Relaxed structures from a DFT study of Cl2 adsorbed on bare Rh(111)

They can include metastable forms and reference structures, such as a clean host or a free molecule. Learned potentials proposed many of the starting structures, and made any amorphous part.

A slab (Cl2Rh64), relaxed in r2SCAN+rVV10 with the first 32 atoms held:
66
Lattice="10.7142 0 0 -5.3571 9.2788 0 0 0 23" pbc="T T F"
Rh 0 1.546 5
Rh 2.679 1.546 5
Rh 5.357 1.546 5
Rh 8.036 1.546 5
Rh -1.339 3.866 5
Rh 1.339 3.866 5
Rh 4.018 3.866 5
Rh 6.696 3.866 5
Rh -2.679 6.186 5
Rh 0 6.186 5
Rh 2.679 6.186 5
Rh 5.357 6.186 5
Rh -4.018 8.506 5
Rh -1.339 8.506 5
Rh 1.339 8.506 5
Rh 4.018 8.506 5
Rh 1.339 0.773 7.187
Rh 4.018 0.773 7.187
Rh 6.696 0.773 7.187
Rh 9.375 0.773 7.187
Rh 0 3.093 7.187
Rh 2.679 3.093 7.187
Rh 5.357 3.093 7.187
Rh 8.036 3.093 7.187
Rh -1.339 5.413 7.187
Rh 1.339 5.413 7.187
Rh 4.018 5.413 7.187
Rh 6.696 5.413 7.187
Rh -2.679 7.732 7.187
Rh 0 7.732 7.187
Rh 2.679 7.732 7.187
Rh 5.357 7.732 7.187
Rh -0.002 0.004 9.329
Rh 2.677 0.001 9.328
Rh 5.353 0.004 9.33
Rh 8.03 0.006 9.327
Rh -1.34 2.333 9.345
Rh 4.015 2.325 9.332
Rh 6.693 2.333 9.348
Rh -0.008 4.637 9.346
Rh 2.673 4.642 9.333
Rh 5.361 4.633 9.348
Rh 8.032 4.64 9.324
Rh -4.008 6.958 9.344
Rh 1.331 6.956 9.328
Rh 1.338 2.34 9.361
Rh -1.334 6.947 9.373
Rh 4.008 6.945 9.355
Rh 0 1.533 11.486
Rh 2.678 1.54 11.487
Rh 5.342 1.544 11.486
Rh 8.038 1.518 11.474
Rh -1.357 3.842 11.53
Rh 1.345 3.823 11.524
Rh 4.032 3.845 11.484
Rh 6.675 3.863 11.537
Rh -2.7 6.211 11.534
Rh -0.019 6.231 11.51
Rh 2.711 6.214 11.517
Rh 5.333 6.211 11.477
Rh -4.025 8.521 11.485
Rh -1.353 8.532 11.487
Rh 1.331 8.546 11.477
Rh 4.019 8.517 11.479
Cl 1.339 5.432 13.347
Cl -2.677 4.646 13.399

A slab (Cl2Rh64), relaxed in r2SCAN+rVV10 with the first 32 atoms held:
66
Lattice="10.7142 0 0 -5.3571 9.2788 0 0 0 23" pbc="T T F"
Rh 0 1.546 5
Rh 2.679 1.546 5
Rh 5.357 1.546 5
Rh 8.036 1.546 5
Rh -1.339 3.866 5
Rh 1.339 3.866 5
Rh 4.018 3.866 5
Rh 6.696 3.866 5
Rh -2.679 6.186 5
Rh 0 6.186 5
Rh 2.679 6.186 5
Rh 5.357 6.186 5
Rh -4.018 8.506 5
Rh -1.339 8.506 5
Rh 1.339 8.506 5
Rh 4.018 8.506 5
Rh 1.339 0.773 7.187
Rh 4.018 0.773 7.187
Rh 6.696 0.773 7.187
Rh 9.375 0.773 7.187
Rh 0 3.093 7.187
Rh 2.679 3.093 7.187
Rh 5.357 3.093 7.187
Rh 8.036 3.093 7.187
Rh -1.339 5.413 7.187
Rh 1.339 5.413 7.187
Rh 4.018 5.413 7.187
Rh 6.696 5.413 7.187
Rh -2.679 7.732 7.187
Rh 0 7.732 7.187
Rh 2.679 7.732 7.187
Rh 5.357 7.732 7.187
Rh 0 0.003 9.33
Rh 5.351 0.002 9.332
Rh -1.341 2.331 9.341
Rh 1.336 2.321 9.327
Rh 4.018 2.321 9.331
Rh 6.69 2.33 9.349
Rh 2.674 4.643 9.334
Rh 5.364 4.633 9.347
Rh 8.032 4.643 9.326
Rh -4.009 6.954 9.345
Rh -1.349 6.96 9.348
Rh 1.329 6.961 9.327
Rh 4.02 6.955 9.326
Rh -0.01 4.653 9.375
Rh -2.663 9.271 9.358
Rh 2.659 9.277 9.357
Rh 0.003 1.543 11.484
Rh 8.04 1.524 11.473
Rh 2.664 1.56 11.487
Rh 5.339 1.58 11.484
Rh -1.328 3.849 11.538
Rh 1.349 3.853 11.489
Rh 3.999 3.864 11.486
Rh 6.673 3.863 11.539
Rh -2.721 6.194 11.527
Rh 0.027 6.159 11.508
Rh 2.704 6.171 11.48
Rh 5.323 6.211 11.478
Rh -4.041 8.522 11.487
Rh -1.387 8.54 11.528
Rh 1.374 8.528 11.518
Rh 4.024 8.511 11.481
Cl -0.006 7.753 13.345
Cl -2.663 4.626 13.396

A slab (Cl2Rh64), relaxed in rev-vdW-DF2 with the first 32 atoms held:
66
Lattice="10.7806 0 0 -5.3903 9.3363 0 0 0 23.1426" pbc="T T F"
Rh 0 1.556 5.031
Rh 2.696 1.556 5.031
Rh 5.39 1.556 5.031
Rh 8.086 1.556 5.031
Rh -1.347 3.89 5.031
Rh 1.347 3.89 5.031
Rh 4.043 3.89 5.031
Rh 6.737 3.89 5.031
Rh -2.696 6.224 5.031
Rh 0 6.224 5.031
Rh 2.696 6.224 5.031
Rh 5.39 6.224 5.031
Rh -4.043 8.559 5.031
Rh -1.347 8.559 5.031
Rh 1.347 8.559 5.031
Rh 4.043 8.559 5.031
Rh 1.347 0.778 7.232
Rh 4.043 0.778 7.232
Rh 6.737 0.778 7.232
Rh 9.433 0.778 7.232
Rh 0 3.112 7.232
Rh 2.696 3.112 7.232
Rh 5.39 3.112 7.232
Rh 8.086 3.112 7.232
Rh -1.347 5.447 7.232
Rh 1.347 5.447 7.232
Rh 4.043 5.447 7.232
Rh 6.738 5.447 7.232
Rh -2.696 7.78 7.232
Rh 0 7.78 7.232
Rh 2.696 7.78 7.232
Rh 5.39 7.78 7.232
Rh -0.002 0.003 9.39
Rh 5.384 0.003 9.394
Rh -1.35 2.345 9.401
Rh 1.344 2.336 9.388
Rh 4.041 2.337 9.391
Rh 6.731 2.345 9.408
Rh -0.011 4.681 9.432
Rh 2.689 4.672 9.394
Rh 5.396 4.663 9.407
Rh 8.081 4.672 9.387
Rh -4.036 6.999 9.404
Rh -1.358 7.003 9.409
Rh 1.336 7.005 9.389
Rh 4.043 7 9.386
Rh -2.682 9.33 9.416
Rh 2.676 9.335 9.414
Rh 8.091 1.534 11.544
Rh 0.003 1.552 11.557
Rh 2.681 1.57 11.559
Rh 5.373 1.59 11.555
Rh -1.335 3.872 11.608
Rh 1.358 3.877 11.56
Rh 4.024 3.888 11.559
Rh 6.713 3.886 11.608
Rh -2.736 6.235 11.597
Rh 0.027 6.197 11.579
Rh 2.721 6.209 11.552
Rh 5.357 6.249 11.551
Rh -4.065 8.574 11.56
Rh -1.395 8.594 11.597
Rh 1.383 8.581 11.588
Rh 4.05 8.564 11.553
Cl -0.003 7.8 13.419
Cl -2.678 4.656 13.468

A slab (Cl2Rh64), relaxed in vdW-DF2 with the first 32 atoms held:
66
Lattice="11.1738 0 0 -5.5869 9.6768 0 0 0 23.9867" pbc="T T F"
Rh 0 1.612 5.214
Rh 2.794 1.612 5.214
Rh 5.587 1.612 5.214
Rh 8.381 1.612 5.214
Rh -1.396 4.032 5.214
Rh 1.396 4.032 5.214
Rh 4.19 4.032 5.214
Rh 6.983 4.032 5.214
Rh -2.794 6.451 5.214
Rh 0 6.451 5.214
Rh 2.794 6.451 5.214
Rh 5.587 6.451 5.214
Rh -4.19 8.871 5.214
Rh -1.396 8.871 5.214
Rh 1.396 8.871 5.214
Rh 4.19 8.871 5.214
Rh 1.396 0.806 7.495
Rh 4.19 0.806 7.495
Rh 6.983 0.806 7.495
Rh 9.777 0.806 7.495
Rh 0 3.226 7.495
Rh 2.794 3.226 7.495
Rh 5.587 3.226 7.495
Rh 8.381 3.226 7.495
Rh -1.396 5.645 7.495
Rh 1.396 5.645 7.495
Rh 4.19 5.645 7.495
Rh 6.983 5.645 7.495
Rh -2.794 8.064 7.495
Rh 0 8.064 7.495
Rh 2.794 8.064 7.495
Rh 5.587 8.064 7.495
Rh 0 0.003 9.727
Rh 5.58 0.002 9.734
Rh -1.398 2.433 9.741
Rh 1.394 2.421 9.725
Rh 4.189 2.421 9.729
Rh 2.788 4.842 9.732
Rh 5.596 4.831 9.75
Rh 8.376 4.843 9.725
Rh -4.178 7.252 9.747
Rh 1.384 7.26 9.726
Rh 4.192 7.255 9.721
Rh 6.977 2.433 9.751
Rh -0.014 4.855 9.784
Rh -1.407 7.258 9.753
Rh -2.773 9.666 9.765
Rh 2.769 9.673 9.761
Rh 0.004 1.607 11.978
Rh 2.778 1.631 11.983
Rh 8.389 1.589 11.963
Rh 5.568 1.652 11.975
Rh -1.376 4.008 12.036
Rh 1.411 4.016 11.983
Rh 4.171 4.029 11.982
Rh 6.949 4.028 12.034
Rh 0.036 6.412 11.999
Rh 2.825 6.434 11.969
Rh -2.845 6.466 12.018
Rh 5.55 6.479 11.97
Rh -4.217 8.886 11.984
Rh -1.459 8.917 12.027
Rh 1.448 8.9 12.013
Rh 4.2 8.876 11.974
Cl -0.005 8.093 13.942
Cl -2.762 4.806 14.007

A slab (Cl2Rh64), relaxed in RPBE with the first 32 atoms held:
66
Lattice="10.8985 0 0 -5.4492 9.4384 0 0 0 23.3956" pbc="T T F"
Rh 0 1.573 5.086
Rh 2.725 1.573 5.086
Rh 5.449 1.573 5.086
Rh 8.174 1.573 5.086
Rh -1.362 3.933 5.086
Rh 1.362 3.933 5.086
Rh 4.087 3.933 5.086
Rh 6.811 3.933 5.086
Rh -2.725 6.292 5.086
Rh 0 6.292 5.086
Rh 2.725 6.292 5.086
Rh 5.449 6.292 5.086
Rh -4.087 8.652 5.086
Rh -1.362 8.652 5.086
Rh 1.362 8.652 5.086
Rh 4.087 8.652 5.086
Rh 1.362 0.786 7.311
Rh 4.087 0.786 7.311
Rh 6.811 0.786 7.311
Rh 9.536 0.786 7.311
Rh 0 3.146 7.311
Rh 2.725 3.146 7.311
Rh 5.449 3.146 7.311
Rh 8.174 3.146 7.311
Rh -1.362 5.506 7.311
Rh 1.362 5.506 7.311
Rh 4.087 5.506 7.311
Rh 6.811 5.506 7.311
Rh -2.725 7.865 7.311
Rh 0 7.865 7.311
Rh 2.725 7.865 7.311
Rh 5.449 7.865 7.311
Rh -0.001 0.004 9.489
Rh 5.442 0.003 9.493
Rh -1.365 2.372 9.501
Rh 1.358 2.362 9.486
Rh 4.085 2.362 9.49
Rh 6.804 2.372 9.508
Rh -0.013 4.734 9.536
Rh 2.718 4.723 9.492
Rh 5.456 4.713 9.507
Rh 8.169 4.723 9.487
Rh -4.079 7.075 9.504
Rh -1.374 7.08 9.51
Rh 1.35 7.081 9.488
Rh 4.088 7.076 9.485
Rh -2.709 9.43 9.518
Rh 2.703 9.436 9.515
Rh 8.18 1.549 11.664
Rh 0.003 1.569 11.678
Rh 2.71 1.588 11.68
Rh 5.43 1.609 11.675
Rh -1.353 3.916 11.734
Rh 1.372 3.919 11.681
Rh 4.067 3.931 11.68
Rh 6.787 3.929 11.733
Rh -2.768 6.299 11.721
Rh 0.03 6.268 11.704
Rh 2.752 6.277 11.672
Rh 5.413 6.319 11.671
Rh -4.11 8.668 11.681
Rh -1.409 8.688 11.723
Rh 1.397 8.675 11.713
Rh 4.094 8.657 11.673
Cl 8.184 4.692 13.635
Cl 0.005 7.894 13.582
